Relaxed structures from a DFT study of the aqueous cleavage of the Si-Sn bond of SiF3-SnH3 (a cluster model of SiGeSn) by water; 3 further explicit waters

They can include metastable forms and fragments. Learned potentials proposed many of the starting structures.

The reactants' complex (3 F, 11 H, 4 O, 1 Si and 1 Sn atoms, singlet), relaxed in B3LYP-D4 in a continuum of water:
20
pbc="F F F"
F -2.154 -1.508 -1.255
Si -0.629 -1.892 -0.905
F -0.398 -3.153 -1.905
F 0.302 -0.776 -1.599
Sn -0.036 -2.635 1.48
O 1.569 2.456 -1.133
O 1.538 1.08 1.252
O -1.169 2.315 -1.26
O -1.014 0.327 0.578
H -1.268 -2.117 2.539
H 1.461 -1.918 1.878
H 0.096 -4.341 1.49
H 1.929 3.343 -0.98
H -0.187 2.432 -1.309
H 1.669 1.983 -0.269
H 2.068 0.27 1.299
H -1.192 1.05 -0.079
H -1.43 1.997 -2.138
H 0.611 0.762 1.129
H -1.767 0.324 1.187

The products' complex (3 F, 11 H, 4 O, 1 Si and 1 Sn atoms, singlet), relaxed in B3LYP-D4 in a continuum of water:
20
pbc="F F F"
F 0.546 -2.623 0.871
Si 0.917 -1.055 1.364
F 1.795 -1.656 2.61
F 1.272 0.521 1.905
Sn 0.191 2.917 -0.257
O -0.175 -1.196 -2.134
O -0.743 -0.77 1.552
O 1.634 -0.77 -0.124
O -2.1 -1.291 -0.562
H 1.689 2.257 -0.76
H -0.265 4.154 -1.353
H 0.351 3.589 1.309
H -1.634 -1.086 0.335
H -0.019 -2.044 -2.581
H -0.955 0.128 1.855
H -1.011 1.702 -0.251
H 1.979 0.131 -0.232
H -1.326 -1.261 -1.304
H -2.726 -0.566 -0.742
H 0.58 -1.079 -1.501

An intermediate (3 F, 11 H, 4 O, 1 Si and 1 Sn atoms, singlet), relaxed in B3LYP-D4 in a continuum of water:
20
pbc="F F F"
F 1.443 -3.107 -0.919
Si 1.095 -1.612 -0.327
F -0.527 -1.792 -0.913
F 2.71 -1.456 0.234
Sn 0.216 -1.22 2.07
O -2.48 0.075 -1.155
O 1.309 -0.34 -1.424
O -0.101 2.653 0.93
O -0.433 1.586 -1.385
H -1.482 -1.433 2.267
H 0.977 -2.208 3.259
H 0.538 0.403 2.577
H -1.93 -0.734 -1.069
H -2.998 -0.048 -1.967
H 2.206 0.031 -1.417
H 0.281 0.863 -1.458
H 0.633 3.289 0.956
H 0.156 1.943 1.548
H -1.322 1.07 -1.332
H -0.291 2.038 -0.474

An intermediate (3 F, 11 H, 4 O, 1 Si and 1 Sn atoms, singlet), relaxed in B3LYP-D4 in a continuum of water:
20
pbc="F F F"
F 0.189 2.389 3.004
Si 0.551 1.728 1.497
F 2.059 1.322 1.982
F 0.399 3.183 0.766
Sn -1.425 0.063 1.55
O -0.676 0.779 -2.086
O 1.132 1.109 -0.218
O -0.328 -1.953 -1.729
O 2.05 -1.332 -0.446
H -2.624 0.514 0.404
H -2.176 0.012 3.095
H -0.927 -1.532 1.156
H -1.548 1.013 -1.729
H -0.651 -0.206 -2.058
H 1.548 0.186 -0.236
H 0.427 1.088 -0.943
H -0.95 -2.257 -1.046
H -0.405 -2.597 -2.452
H 2.097 -1.813 0.395
H 1.257 -1.695 -0.906

An intermediate (3 F, 11 H, 4 O, 1 Si and 1 Sn atoms, singlet), relaxed in B3LYP-D4 in a continuum of water:
20
pbc="F F F"
F 0.686 1.376 -2.441
Si 0.083 2.146 -1.191
F -0.041 3.672 -1.607
F -1.411 1.615 -1.038
Sn 0.814 -2.313 -2.19
O -2.358 0.7 1.605
O -0.719 -1.192 1.149
O 0.947 2.04 0.129
O 1.706 -0.274 1.078
H 2.051 -1.493 -1.135
H 0.755 -3.707 -1.044
H -0.554 -1.507 -1.275
H -3.244 0.384 1.846
H -2.478 1.202 0.782
H -0.72 -1.391 0.152
H -1.398 -0.429 1.328
H 1.28 1.178 0.528
H 0.215 -0.835 1.31
H 2.414 -0.369 1.736
H 1.971 -0.804 0.28

An intermediate (3 F, 11 H, 4 O, 1 Si and 1 Sn atoms, singlet), relaxed in B3LYP-D4 in a continuum of water:
20
pbc="F F F"
F -1.087 0.328 0.842
Si 0.378 -0.406 1.21
F 0.259 -0.122 2.858
F 1.978 -0.936 1.302
Sn -0.637 -2.819 1.29
O -0.889 0.888 -2.343
O 1.114 1.318 1
O 0.595 -0.611 -0.729
O 0.133 2.908 -0.76
H 0.422 -4.09 0.754
H -2.044 -3.056 0.295
H -1.168 -3.392 2.843
H -1.84 0.695 -2.301
H -0.659 0.853 -3.286
H 2.082 1.354 0.92
H 0.711 1.966 0.314
H 0.029 -0.062 -1.349
H 1.507 -0.599 -1.064
H -0.32 2.304 -1.393
H -0.564 3.479 -0.401
